Relaxed structures: Pm-3m BaMoO3(111) on P-3m1 CaCd2P2(0001)

4 cells of BaMoO3(111) on 7 of CaCd2P2(0001), with [01-1] along [5-4-10]; the film is strained by −0.7% and −0.7% in the plane and +0.7% along its normal. The learned potential PET-MAD placed the film on the substrate, for up to three pairs of terminations. DFT then relaxed up to 6 Å on each side of the interface, with the rest of the substrate held and the rest of the film rigid, and the same atoms of each slab alone.

The interface (20 Ba, 28 Ca, 56 Cd, 20 Mo, 60 O and 56 P atoms), relaxed in r2SCAN+rVV10:
240
Lattice="-2.1387 11.1129 0 -8.5548 -7.4086 0 0 0 51.2" pbc="T T F"
Cd -8.557 -2.467 6.559
Cd -4.28 -2.467 6.559
Cd -6.419 1.237 6.559
Cd -2.141 1.237 6.559
Cd -8.557 4.941 6.559
Cd -4.28 4.941 6.559
Cd -2.141 8.646 6.559
P -8.559 -4.937 7.098
P -6.42 -1.233 7.098
P -2.143 -1.233 7.098
P -8.559 2.471 7.098
P -4.281 2.471 7.098
P -6.42 6.176 7.098
P -2.143 6.176 7.098
Ca -6.416 -3.702 8.882
Ca -8.554 0.002 8.882
Ca -4.277 0.002 8.882
Ca 0 0.002 8.882
Ca -6.416 3.706 8.882
Ca -2.138 3.706 8.882
Ca -4.277 7.411 8.882
P -8.555 -2.469 10.54
P -4.277 -2.469 10.54
P -6.416 1.235 10.54
P -2.139 1.235 10.54
P -8.555 4.939 10.54
P -4.277 4.939 10.54
P -2.139 8.644 10.54
Cd -8.555 -4.939 11.377
Cd -6.416 -1.235 11.377
Cd -2.139 -1.235 11.377
Cd -8.555 2.469 11.377
Cd -4.277 2.47 11.377
Cd -6.416 6.174 11.377
Cd -2.139 6.174 11.377
Cd -8.555 -2.47 13.308
Cd -4.277 -2.47 13.308
Cd -6.416 1.235 13.308
Cd -2.139 1.235 13.308
Cd -8.555 4.939 13.308
Cd -4.277 4.939 13.308
Cd -2.139 8.643 13.308
P -8.555 -4.939 14.168
P -6.416 -1.235 14.168
P -2.139 -1.235 14.168
P -8.555 2.469 14.168
P -4.277 2.47 14.168
P -6.416 6.174 14.168
P -2.139 6.174 14.168
Ca -6.416 -3.704 15.848
Ca -8.555 0 15.848
Ca -4.277 0 15.848
Ca 0 0 15.848
Ca -6.416 3.704 15.848
Ca -2.139 3.704 15.848
Ca -4.277 7.409 15.848
P -8.555 -2.47 17.528
P -4.277 -2.47 17.528
P -6.416 1.235 17.528
P -2.139 1.235 17.528
P -8.555 4.939 17.528
P -4.277 4.939 17.528
P -2.139 8.643 17.528
Cd -8.555 -4.939 18.387
Cd -6.416 -1.235 18.387
Cd -2.139 -1.235 18.387
Cd -8.555 2.469 18.387
Cd -4.277 2.47 18.387
Cd -6.416 6.174 18.387
Cd -2.139 6.174 18.387
Cd -8.555 -2.47 20.319
Cd -4.277 -2.47 20.319
Cd -6.416 1.235 20.319
Cd -2.139 1.235 20.319
Cd -8.555 4.939 20.319
Cd -4.277 4.939 20.319
Cd -2.139 8.643 20.319
P -8.555 -4.939 21.178
P -6.416 -1.235 21.178
P -2.139 -1.235 21.178
P -8.555 2.469 21.178
P -4.277 2.47 21.178
P -6.416 6.174 21.178
P -2.139 6.174 21.178
Ca -6.416 -3.704 22.859
Ca -8.555 0 22.859
Ca -4.277 0 22.859
Ca 0 0 22.859
Ca -6.416 3.704 22.859
Ca -2.139 3.704 22.859
Ca -4.277 7.409 22.859
P -8.555 -2.47 24.539
P -4.277 -2.47 24.539
P -6.416 1.235 24.539
P -2.139 1.235 24.539
P -8.555 4.939 24.539
P -4.277 4.939 24.539
P -2.139 8.643 24.539
Cd -8.555 -4.939 25.398
Cd -6.416 -1.235 25.398
Cd -2.139 -1.235 25.398
Cd -8.555 2.469 25.398
Cd -4.277 2.47 25.398
Cd -6.416 6.174 25.398
Cd -2.139 6.174 25.398
Cd -8.555 -2.47 27.33
Cd -4.277 -2.47 27.33
Cd -6.416 1.235 27.33
Cd -2.139 1.235 27.33
Cd -8.555 4.939 27.33
Cd -4.277 4.939 27.33
Cd -2.139 8.643 27.33
P -6.412 -1.24 28.13
P -8.574 2.479 28.134
P -8.557 -4.945 28.225
P -4.25 2.473 28.176
P -6.398 6.201 28.183
P -2.179 6.164 28.2
P -2.125 -1.236 28.258
Ca -6.372 -3.638 29.77
Ca -8.655 -0.017 29.771
Ca -4.29 -0.027 29.815
Ca -6.397 3.765 29.787
Ca -10.619 3.69 29.936
Ca -2.148 3.671 29.951
Ca -4.286 7.414 29.978
P -6.475 1.238 30.948
P -8.593 -2.382 31.436
P -8.392 4.781 31.523
P -4.326 -2.291 31.834
P -2.192 8.607 31.808
P -4.491 4.895 31.964
Cd -8.056 -4.749 32.113
P -2.069 1.509 32.221
Cd -6.708 -0.853 32.323
Cd -4.592 2.282 32.258
Cd -2.084 -1.041 32.417
Cd -8.294 2.256 32.393
Cd -6.615 6.366 32.41
Cd -2.226 5.868 32.536
Mo -4.79 -1.604 34.148
Mo -10.074 0.672 34.089
Mo -5.707 4.235 34.099
Mo -0.776 2.243 34.394
O -1.643 3.708 35.102
O -5.396 -3.05 35.187
O -3.175 -1.168 35.232
O -1.014 0.585 35.211
O -2.685 9.08 35.229
Ba -8.02 -2.019 35.28
O -8.466 0.727 35.293
O -6.372 2.616 35.316
Ba -9.028 3.58 35.35
O -4.231 4.503 35.255
O -6.999 5.362 35.257
O -2.082 6.406 35.349
Ba -4.728 7.217 35.311
O -7.625 -4.838 35.372
O -5.782 -0.223 35.352
Ba -3.778 1.606 35.376
Mo -5.894 -4.53 36.367
Mo -1.584 -0.854 36.409
Mo -6.896 1.053 36.359
Mo -2.672 4.819 36.387
O -6.927 -3.265 37.595
Ba -4.793 -1.44 37.614
O -7.449 -0.495 37.596
O -2.629 0.418 37.59
O -5.324 1.356 37.616
O -7.991 2.28 37.594
O -3.173 3.204 37.562
Ba -5.872 4.141 37.599
O -8.545 5.056 37.63
O -1.04 5.06 37.6
O -3.734 5.999 37.621
O -6.393 6.913 37.567
Ba -1.561 7.842 37.605
O -4.272 8.742 37.608
O -2.101 10.59 37.606
Ba -0.515 2.276 37.683
Mo -7.989 -2.033 38.791
Mo -3.718 1.672 38.802
Mo -9.069 3.505 38.812
Mo -4.801 7.222 38.802
O -7.999 -6.366 39.942
Ba -5.861 -4.514 39.942
O -8.534 -3.588 39.942
O -3.722 -2.662 39.942
O -6.395 -1.735 39.942
O -9.069 -0.809 39.942
Ba -1.583 -0.809 39.942
O -4.256 0.117 39.942
Ba -6.93 1.043 39.942
O -9.603 1.969 39.942
O -2.118 1.969 39.942
O -4.791 2.895 39.942
O -7.465 3.821 39.942
Ba -2.652 4.747 39.942
O -5.326 5.673 39.942
O -3.187 7.525 39.942
Mo -4.792 -1.427 41.081
Mo -0.515 2.278 41.081
Mo -5.862 4.13 41.081
Mo -1.584 7.834 41.081
O -7.48 -4.825 42.249
O -5.323 -2.958 42.249
O -3.203 -1.12 42.249
O -5.853 -0.205 42.249
O -8.55 0.732 42.249
O -1.046 0.746 42.249
O -6.392 2.598 42.249
O -1.576 3.499 42.249
O -4.272 4.436 42.249
O -6.922 5.351 42.249
O -2.115 6.303 42.249
O -2.645 9.056 42.249
Ba -8.002 -2.046 42.343
Ba -3.724 1.658 42.343
Ba -9.071 3.51 42.343
Ba -4.794 7.214 42.343
Mo -5.865 -4.515 43.588
Mo -1.588 -0.811 43.588
Mo -6.934 1.041 43.588
Mo -2.657 4.746 43.588
O -6.89 -3.33 44.47
O -7.446 -0.442 44.467
O -2.613 0.375 44.47
O -5.394 1.338 44.468
O -7.96 2.227 44.47
O -3.169 3.262 44.467
O -1.116 5.043 44.468
O -8.515 5.115 44.467
O -3.682 5.931 44.47
O -6.463 6.895 44.468
O -4.238 8.819 44.467
O -2.186 10.599 44.468
Ba -4.795 -1.43 44.639
Ba -0.518 2.274 44.639
Ba -5.865 4.126 44.639
Ba -1.587 7.831 44.639

The strained slab of Pm-3m BaMoO3(111) alone (20 Ba, 20 Mo and 60 O atoms), relaxed in r2SCAN+rVV10:
100
Lattice="-2.1387 11.1129 0 -8.5548 -7.4086 0 0 0 24" pbc="T T F"
Mo -4.806 -1.386 6.918
Mo -0.527 2.318 6.914
Mo -5.874 4.17 6.913
Mo -1.599 7.874 6.917
O -3.12 -1.054 7.549
O -8.465 0.797 7.547
O -2.722 9.176 7.545
O -7.398 -4.764 7.555
O -5.368 -2.999 7.56
O -5.928 -0.087 7.55
O -1.083 0.705 7.564
O -6.434 2.559 7.568
O -1.648 3.621 7.552
O -4.19 4.498 7.56
O -6.993 5.474 7.552
O -2.156 6.261 7.568
Ba -8.018 -1.998 7.837
Ba -3.733 1.699 7.842
Ba -9.081 3.547 7.838
Ba -4.805 7.257 7.839
Mo -5.878 -4.48 8.831
Mo -1.597 -0.773 8.831
Mo -6.944 1.081 8.833
Mo -2.67 4.781 8.835
O -6.96 -3.232 10.02
O -7.491 -0.493 10.016
O -2.68 0.473 10.024
O -5.321 1.387 10.023
O -8.027 2.325 10.025
O -3.211 3.209 10.021
O -8.557 5.061 10.019
O -1.046 5.091 10.023
O -3.752 6.028 10.023
O -6.393 6.945 10.02
O -4.282 8.768 10.015
O -2.112 10.646 10.021
Ba -4.808 -1.396 10.157
Ba -0.53 2.308 10.156
Ba -5.877 4.162 10.155
Ba -1.599 7.865 10.159
Mo -8.016 -2.013 11.25
Mo -3.738 1.69 11.252
Mo -9.085 3.543 11.251
Mo -4.808 7.248 11.25
O -8.017 -6.338 12.404
Ba -5.878 -4.486 12.404
O -8.552 -3.56 12.404
O -3.74 -2.634 12.404
O -6.413 -1.708 12.404
O -9.086 -0.782 12.404
Ba -1.601 -0.782 12.404
O -4.274 0.144 12.404
Ba -6.948 1.07 12.404
O -9.621 1.996 12.404
O -2.135 1.996 12.404
O -4.809 2.923 12.404
O -7.482 3.849 12.404
Ba -2.67 4.775 12.404
O -5.344 5.701 12.404
O -3.205 7.553 12.404
Mo -4.81 -1.399 13.543
Mo -0.533 2.305 13.543
Mo -5.879 4.157 13.543
Mo -1.602 7.862 13.543
O -7.498 -4.797 14.711
O -5.341 -2.93 14.711
O -3.221 -1.093 14.711
O -5.871 -0.178 14.711
O -8.568 0.759 14.711
O -1.063 0.774 14.711
O -6.41 2.626 14.711
O -1.593 3.527 14.711
O -4.29 4.464 14.711
O -6.94 5.379 14.711
O -2.132 6.33 14.711
O -2.663 9.083 14.711
Ba -8.019 -2.019 14.805
Ba -3.742 1.686 14.805
Ba -9.089 3.538 14.805
Ba -4.811 7.242 14.805
Mo -5.883 -4.487 16.05
Mo -1.605 -0.783 16.05
Mo -6.952 1.069 16.05
Mo -2.675 4.773 16.05
O -6.908 -3.302 16.933
O -7.464 -0.414 16.93
O -2.631 0.402 16.933
O -5.411 1.366 16.93
O -7.977 2.254 16.933
O -3.186 3.29 16.93
O -8.533 5.142 16.93
O -1.134 5.07 16.93
O -3.7 5.959 16.933
O -6.481 6.922 16.93
O -4.256 8.847 16.93
O -2.203 10.627 16.93
Ba -4.813 -1.402 17.101
Ba -0.536 2.302 17.101
Ba -5.882 4.154 17.101
Ba -1.605 7.858 17.101

The interface (20 Ba, 28 Ca, 56 Cd, 20 Mo, 60 O and 56 P atoms), relaxed in r2SCAN+rVV10:
240
Lattice="-2.1387 11.1129 0 -8.5548 -7.4086 0 0 0 51.84" pbc="T T F"
Cd -8.557 -2.467 6.662
Cd -4.28 -2.467 6.662
Cd -6.419 1.237 6.662
Cd -2.141 1.237 6.662
Cd -8.557 4.941 6.662
Cd -4.28 4.941 6.662
Cd -2.141 8.646 6.662
P -8.559 -4.937 7.201
P -6.42 -1.233 7.201
P -2.143 -1.233 7.201
P -8.559 2.471 7.201
P -4.281 2.471 7.201
P -6.42 6.176 7.201
P -2.143 6.176 7.201
Ca -6.416 -3.702 8.985
Ca -8.554 0.002 8.985
Ca -4.277 0.002 8.985
Ca 0 0.002 8.985
Ca -6.416 3.706 8.985
Ca -2.138 3.706 8.985
Ca -4.277 7.411 8.985
P -8.555 -2.469 10.643
P -4.277 -2.469 10.643
P -6.416 1.235 10.643
P -2.139 1.235 10.643
P -8.555 4.939 10.643
P -4.277 4.939 10.643
P -2.139 8.644 10.643
Cd -8.555 -4.939 11.48
Cd -6.416 -1.235 11.48
Cd -2.139 -1.235 11.48
Cd -8.555 2.469 11.48
Cd -4.277 2.47 11.48
Cd -6.416 6.174 11.48
Cd -2.139 6.174 11.48
Cd -8.555 -2.47 13.411
Cd -4.277 -2.47 13.411
Cd -6.416 1.235 13.411
Cd -2.139 1.235 13.411
Cd -8.555 4.939 13.411
Cd -4.277 4.939 13.411
Cd -2.139 8.643 13.411
P -8.555 -4.939 14.271
P -6.416 -1.235 14.271
P -2.139 -1.235 14.271
P -8.555 2.469 14.271
P -4.277 2.47 14.271
P -6.416 6.174 14.271
P -2.139 6.174 14.271
Ca -6.416 -3.704 15.951
Ca -8.555 0 15.951
Ca -4.277 0 15.951
Ca 0 0 15.951
Ca -6.416 3.704 15.951
Ca -2.139 3.704 15.951
Ca -4.277 7.409 15.951
P -8.555 -2.47 17.631
P -4.277 -2.47 17.631
P -6.416 1.235 17.631
P -2.139 1.235 17.631
P -8.555 4.939 17.631
P -4.277 4.939 17.631
P -2.139 8.643 17.631
Cd -8.555 -4.939 18.491
Cd -6.416 -1.235 18.491
Cd -2.139 -1.235 18.491
Cd -8.555 2.469 18.491
Cd -4.277 2.47 18.491
Cd -6.416 6.174 18.491
Cd -2.139 6.174 18.491
Cd -8.555 -2.47 20.422
Cd -4.277 -2.47 20.422
Cd -6.416 1.235 20.422
Cd -2.139 1.235 20.422
Cd -8.555 4.939 20.422
Cd -4.277 4.939 20.422
Cd -2.139 8.643 20.422
P -8.555 -4.939 21.282
P -6.416 -1.235 21.282
P -2.139 -1.235 21.282
P -8.555 2.469 21.282
P -4.277 2.47 21.282
P -6.416 6.174 21.282
P -2.139 6.174 21.282
Ca -6.416 -3.704 22.962
Ca -8.555 0 22.962
Ca -4.277 0 22.962
Ca 0 0 22.962
Ca -6.416 3.704 22.962
Ca -2.139 3.704 22.962
Ca -4.277 7.409 22.962
P -8.555 -2.47 24.642
P -4.277 -2.47 24.642
P -6.416 1.235 24.642
P -2.139 1.235 24.642
P -8.555 4.939 24.642
P -4.277 4.939 24.642
P -2.139 8.643 24.642
Cd -8.555 -4.939 25.502
Cd -6.416 -1.235 25.502
Cd -2.139 -1.235 25.502
Cd -8.555 2.469 25.502
Cd -4.277 2.47 25.502
Cd -6.416 6.174 25.502
Cd -2.139 6.174 25.502
Cd -8.555 -2.47 27.433
Cd -4.277 -2.47 27.433
Cd -6.416 1.235 27.433
Cd -2.139 1.235 27.433
Cd -8.555 4.939 27.433
Cd -4.277 4.939 27.433
Cd -2.139 8.643 27.433
P -8.548 -4.942 28.269
P -6.416 -1.236 28.286
P -2.136 -1.23 28.267
P -8.56 2.465 28.267
P -4.267 2.456 28.299
P -6.431 6.175 28.3
P -2.128 6.187 28.294
Ca -6.465 3.623 29.888
Ca -2.037 3.715 29.902
Ca -4.303 7.486 29.9
Ca -6.511 -3.66 30.013
Ca -4.26 -0.11 30.009
Ca -0.001 -0.001 30.003
Ca -8.48 0.051 30.018
P -4.275 4.949 31.498
P -4.344 -2.533 31.767
P -8.572 -2.373 31.781
P -2.05 1.129 31.752
P -6.303 1.175 31.754
P -8.692 4.901 31.757
P -2.072 8.778 31.762
Cd -4.105 2.507 31.945
Cd -6.485 6.009 31.953
Cd -2.262 6.318 32.049
Cd -8.63 -4.805 32.588
Cd -2.211 -1.372 32.58
Cd -8.344 2.45 32.565
Cd -6.402 -1.254 32.823
Ba -10.603 3.655 34.87
O -8.828 -4.692 34.993
Ba -9.498 -1.946 34.985
O -2.115 -1.766 34.986
Ba -5.274 1.795 34.954
O -8.009 2.596 34.986
Ba -6.284 7.393 34.951
O -6.822 -2.887 35.137
O -4.674 -0.923 35.149
O -7.441 -0.05 35.128
O -10.014 0.821 35.21
O -2.615 0.86 35.223
O -3.145 3.698 35.164
O -5.71 4.579 35.166
O -8.428 5.556 35.213
O -3.656 6.361 35.152
Mo -7.333 -4.377 36.05
Mo -8.469 1.15 36.043
Mo -4.172 4.884 36.033
Mo -3.123 -0.635 36.059
Ba -2.013 2.428 37.231
Ba -7.376 4.246 37.228
Ba -3.118 7.98 37.224
O -7.933 -5.918 37.349
O -8.461 -3.15 37.342
O -3.62 -2.225 37.342
Ba -6.31 -1.287 37.252
O -6.838 1.509 37.328
O -9.499 2.429 37.345
O -5.768 -4.05 37.391
O -8.967 -0.375 37.395
O -1.487 -0.389 37.35
O -4.182 0.56 37.399
O -4.699 3.337 37.388
O -2.563 5.201 37.383
O -5.242 6.121 37.379
Mo -9.516 -1.907 38.539
Mo -5.239 1.799 38.536
Mo -10.585 3.649 38.514
Mo -6.306 7.354 38.536
Ba -7.377 -4.38 39.638
Ba -3.093 -0.669 39.641
Ba -8.448 1.185 39.636
Ba -4.168 4.887 39.635
O -5.232 -2.516 39.685
O -7.908 -1.608 39.687
O -5.785 0.255 39.681
O -0.965 1.178 39.676
O -3.634 2.106 39.691
O -6.312 3.029 39.683
O -8.98 3.962 39.676
O -1.492 3.957 39.682
O -6.843 5.808 39.685
O -2.031 6.738 39.689
O -4.705 7.665 39.683
O -2.561 9.513 39.673
Mo -6.308 -1.293 40.825
Mo -2.031 2.412 40.825
Mo -7.377 4.264 40.825
Mo -3.1 7.968 40.825
Ba -9.516 -1.911 41.924
Ba -5.239 1.793 41.924
Ba -10.585 3.645 41.924
Ba -6.308 7.35 41.924
O -8.992 -4.687 42.037
O -6.838 -2.825 42.042
O -4.715 -0.983 42.037
O -7.37 -0.063 42.04
O -10.061 0.869 42.037
O -2.561 0.879 42.042
O -7.907 2.731 42.042
O -3.093 3.641 42.04
O -5.784 4.574 42.037
O -8.44 5.493 42.04
O -3.63 6.436 42.042
O -4.162 9.197 42.04
Mo -7.382 -4.379 43.249
Mo -3.104 -0.675 43.249
Mo -8.451 1.177 43.249
Mo -4.174 4.881 43.249
Ba -6.311 -1.292 44.208
Ba -2.034 2.413 44.208
Ba -7.38 4.265 44.208
Ba -3.103 7.969 44.208
O -7.887 -5.836 44.509
O -5.873 -4.086 44.534
O -8.392 -3.211 44.515
O -3.61 -2.132 44.509
O -1.595 -0.381 44.534
O -8.956 -0.28 44.509
O -4.115 0.493 44.515
O -6.942 1.471 44.534
O -9.461 2.346 44.515
O -4.679 3.425 44.509
O -2.665 5.175 44.534
O -5.184 6.05 44.515
Mo -9.522 -1.907 45.162
Mo -5.244 1.797 45.162
Mo -10.591 3.649 45.162
Mo -6.314 7.353 45.162

The strained slab of Pm-3m BaMoO3(111) alone (20 Ba, 20 Mo and 60 O atoms), relaxed in r2SCAN+rVV10:
100
Lattice="-2.1387 11.1129 0 -8.5548 -7.4086 0 0 0 24" pbc="T T F"
Ba -9.503 -1.907 6.901
Ba -5.226 1.797 6.901
Ba -10.572 3.649 6.901
Ba -6.295 7.354 6.901
O -8.9 -4.676 7.075
O -6.853 -2.9 7.074
O -4.622 -0.972 7.075
O -7.411 -0.005 7.075
O -2.575 0.804 7.074
O -9.969 0.881 7.075
O -7.922 2.657 7.074
O -3.133 3.7 7.075
O -5.692 4.585 7.075
O -8.48 5.552 7.075
O -3.644 6.361 7.074
O -4.203 9.256 7.075
Mo -7.364 -4.376 7.978
Mo -3.087 -0.672 7.977
Mo -8.433 1.18 7.977
Mo -4.156 4.885 7.977
Ba -6.295 -1.289 9.177
Ba -2.017 2.415 9.177
Ba -7.364 4.267 9.177
Ba -3.087 7.971 9.177
O -7.902 -5.93 9.302
O -5.749 -4.065 9.298
O -8.439 -3.133 9.297
O -3.624 -2.226 9.302
O -8.971 -0.373 9.302
O -1.472 -0.36 9.298
O -4.162 0.571 9.297
O -6.819 1.492 9.298
O -9.509 2.423 9.297
O -4.694 3.331 9.302
O -2.541 5.196 9.298
O -5.231 6.127 9.297
Mo -9.502 -1.907 10.479
Mo -5.225 1.797 10.479
Mo -10.572 3.649 10.479
Mo -6.295 7.353 10.479
Ba -7.363 -4.375 11.577
O -5.226 -2.525 11.625
O -7.897 -1.599 11.625
Ba -3.086 -0.671 11.577
O -5.76 0.252 11.621
Ba -8.432 1.181 11.577
O -0.949 1.18 11.625
O -3.62 2.105 11.625
O -6.295 3.032 11.625
O -8.967 3.957 11.625
O -1.483 3.956 11.621
Ba -4.155 4.886 11.577
O -6.83 5.808 11.621
O -2.018 6.736 11.625
O -4.689 7.661 11.625
O -2.552 9.512 11.621
Mo -6.295 -1.293 12.767
Mo -2.018 2.411 12.767
Mo -7.364 4.263 12.767
Mo -3.087 7.968 12.767
Ba -9.503 -1.912 13.866
Ba -5.226 1.793 13.866
Ba -10.572 3.645 13.866
Ba -6.295 7.349 13.866
O -8.979 -4.688 13.979
O -6.825 -2.826 13.984
O -4.702 -0.983 13.979
O -7.357 -0.064 13.982
O -10.048 0.869 13.979
O -2.548 0.879 13.984
O -7.894 2.731 13.984
O -3.08 3.64 13.982
O -5.771 4.573 13.979
O -8.427 5.493 13.982
O -3.617 6.435 13.984
O -4.149 9.197 13.982
Mo -7.369 -4.38 15.191
Mo -3.091 -0.676 15.191
Mo -8.438 1.177 15.191
Mo -4.161 4.881 15.191
Ba -6.298 -1.292 16.151
Ba -2.021 2.412 16.151
Ba -7.367 4.264 16.151
Ba -3.09 7.969 16.151
O -7.874 -5.837 16.452
O -5.86 -4.086 16.477
O -8.379 -3.211 16.457
O -3.596 -2.132 16.452
O -1.582 -0.382 16.477
O -8.943 -0.28 16.452
O -4.102 0.493 16.457
O -6.929 1.47 16.477
O -9.448 2.345 16.457
O -4.666 3.424 16.452
O -2.652 5.175 16.477
O -5.171 6.049 16.457
Mo -9.509 -1.908 17.105
Mo -5.231 1.796 17.105
Mo -10.578 3.649 17.105
Mo -6.301 7.353 17.105
